Relaxed structures: P6222 TaGe2(0001) on Cmcm YSi(010)

3 cells of TaGe2(0001) on 4 of YSi(010), with [01-10] along [100]; the film is strained by +3.4% and −0.2% in the plane and −0.5% along its normal. The learned potential PET-MAD placed the film on the substrate, for up to three pairs of terminations. DFT then relaxed up to 6 Å on each side of the interface, with the rest of the substrate held and the rest of the film rigid, and the same atoms of each slab alone.

The interface (36 Ge, 24 Si, 18 Ta and 24 Y atoms), relaxed in r2SCAN+rVV10:
102
Lattice="0 8.5524 0 -7.6737 -4.2762 0 0 0 40.32" pbc="T T F"
Y -4.804 0.006 6.654
Y -0.968 0.006 6.654
Y -4.804 4.282 6.654
Y -0.968 4.282 6.654
Si -6.722 -2.134 7.256
Si -6.722 2.142 7.256
Si -2.885 2.142 7.256
Si -2.885 6.419 7.256
Si -4.801 -2.136 8.833
Si -4.801 2.14 8.833
Si -0.965 2.14 8.833
Si -0.965 6.416 8.833
Y -6.717 0 9.541
Y -2.881 0 9.541
Y -6.717 4.276 9.541
Y -2.881 4.276 9.541
Y -4.796 -2.138 11.835
Y -4.796 2.138 11.835
Y -0.959 2.138 11.835
Y -0.959 6.414 11.835
Si -6.715 0 12.515
Si -2.878 0 12.515
Si -6.715 4.276 12.515
Si -2.878 4.276 12.515
Si -4.796 0 14.11
Si -0.959 0 14.11
Si -4.796 4.276 14.11
Si -0.959 4.276 14.11
Y -6.715 -2.138 14.79
Y -6.715 2.138 14.79
Y -2.878 2.138 14.79
Y -2.878 6.414 14.79
Y -4.796 0 17.092
Y -0.959 -0.024 17.078
Y -4.796 4.276 17.107
Y -0.96 4.299 17.078
Si -6.704 -2.144 17.732
Si -2.888 2.142 17.732
Si -6.71 2.148 17.835
Si -2.882 6.403 17.838
Si -0.959 2.138 19.201
Si -4.884 -2.153 19.383
Si -4.707 2.152 19.38
Si -0.958 6.413 19.493
Y -6.755 -0.024 19.986
Y -2.837 0.024 19.988
Y -2.78 4.236 20.065
Y -6.812 4.315 20.064
Ge -1.075 0.768 22.324
Ge -0.829 3.495 22.322
Ta -0.952 6.41 22.385
Ta -5.985 -2.13 22.59
Ge -3.478 -0.746 22.579
Ge -6.093 0.731 22.577
Ta -3.585 2.118 22.596
Ge -5.951 3.532 22.552
Ge -3.619 5.005 22.56
Ge -7.367 -2.908 24.68
Ge -7.371 2.882 24.676
Ge -2.203 2.892 24.683
Ge -2.199 5.656 24.679
Ge -4.791 -1.399 24.775
Ta -7.375 -0.027 24.817
Ta -2.196 0.012 24.817
Ge -4.78 1.383 24.776
Ta -4.787 4.267 24.851
Ge -6.037 -0.711 27.009
Ge -3.532 0.697 27.011
Ta -6.087 2.134 26.97
Ta -0.946 2.133 26.965
Ge -3.44 3.565 26.997
Ge -6.13 4.974 26.999
Ge -1.003 4.972 27.002
Ta -3.483 6.409 26.971
Ge -0.892 7.843 27
Ta -6.062 -2.143 29.249
Ge -3.53 -0.709 29.247
Ge -6.042 0.696 29.242
Ge -0.927 0.695 29.242
Ta -3.505 2.133 29.249
Ge -6.088 3.567 29.247
Ge -0.972 3.567 29.247
Ge -3.485 4.972 29.242
Ta -0.947 6.409 29.249
Ge -7.313 -2.876 31.423
Ge -4.816 -1.41 31.432
Ge -4.755 1.401 31.423
Ge -7.374 2.866 31.432
Ge -2.258 2.866 31.432
Ge -2.197 5.677 31.423
Ta -7.345 -0.009 31.476
Ta -2.229 -0.009 31.476
Ta -4.787 4.267 31.476
Ta -6.048 2.147 33.486
Ta -0.933 2.147 33.486
Ta -3.491 6.423 33.486
Ge -5.999 -0.747 33.741
Ge -3.559 0.793 33.733
Ge -3.441 3.529 33.741
Ge -6.117 5.069 33.733
Ge -1.001 5.069 33.733
Ge -0.884 7.805 33.741

The strained slab of P6222 TaGe2(0001) alone (36 Ge and 18 Ta atoms), relaxed in r2SCAN+rVV10:
54
Lattice="0 8.5524 0 -7.6737 -4.2762 0 0 0 25.6" pbc="T T F"
Ge -0.285 3.881 6.651
Ge -4.053 4.638 6.715
Ge -5.795 0.714 6.976
Ge -6.336 3.652 7.046
Ge -3.342 -1.338 7.086
Ge -1.191 0.988 7.144
Ta -3.63 2.169 7.34
Ta -6.053 -2.142 7.369
Ta -0.817 6.363 7.362
Ge -2.159 2.9 9.336
Ge -7.412 -2.904 9.411
Ge -4.715 -1.386 9.425
Ta -7.329 0.002 9.417
Ge -4.797 1.337 9.425
Ge -2.295 5.614 9.353
Ta -2.227 -0.061 9.512
Ge -7.305 2.901 9.455
Ta -4.812 4.251 9.456
Ge -3.454 3.557 11.632
Ge -0.982 4.968 11.639
Ge -6.037 -0.712 11.665
Ge -3.536 0.7 11.678
Ta -6.04 2.132 11.669
Ta -0.953 2.134 11.666
Ge -6.098 4.978 11.673
Ta -3.483 6.405 11.672
Ge -0.904 7.836 11.682
Ta -6.062 -2.144 13.924
Ge -3.53 -0.709 13.922
Ge -6.042 0.695 13.917
Ge -0.927 0.695 13.917
Ta -3.505 2.132 13.924
Ge -6.088 3.567 13.922
Ge -0.972 3.567 13.922
Ge -3.485 4.971 13.917
Ta -0.947 6.409 13.924
Ge -7.313 -2.876 16.098
Ge -4.816 -1.41 16.107
Ge -4.755 1.4 16.098
Ge -7.374 2.866 16.107
Ge -2.258 2.866 16.107
Ge -2.197 5.676 16.098
Ta -7.345 -0.009 16.151
Ta -2.229 -0.009 16.151
Ta -4.787 4.267 16.151
Ta -6.048 2.147 18.161
Ta -0.933 2.147 18.161
Ta -3.491 6.423 18.161
Ge -5.999 -0.747 18.416
Ge -3.559 0.793 18.408
Ge -3.441 3.529 18.416
Ge -6.117 5.069 18.408
Ge -1.001 5.069 18.408
Ge -0.884 7.805 18.416
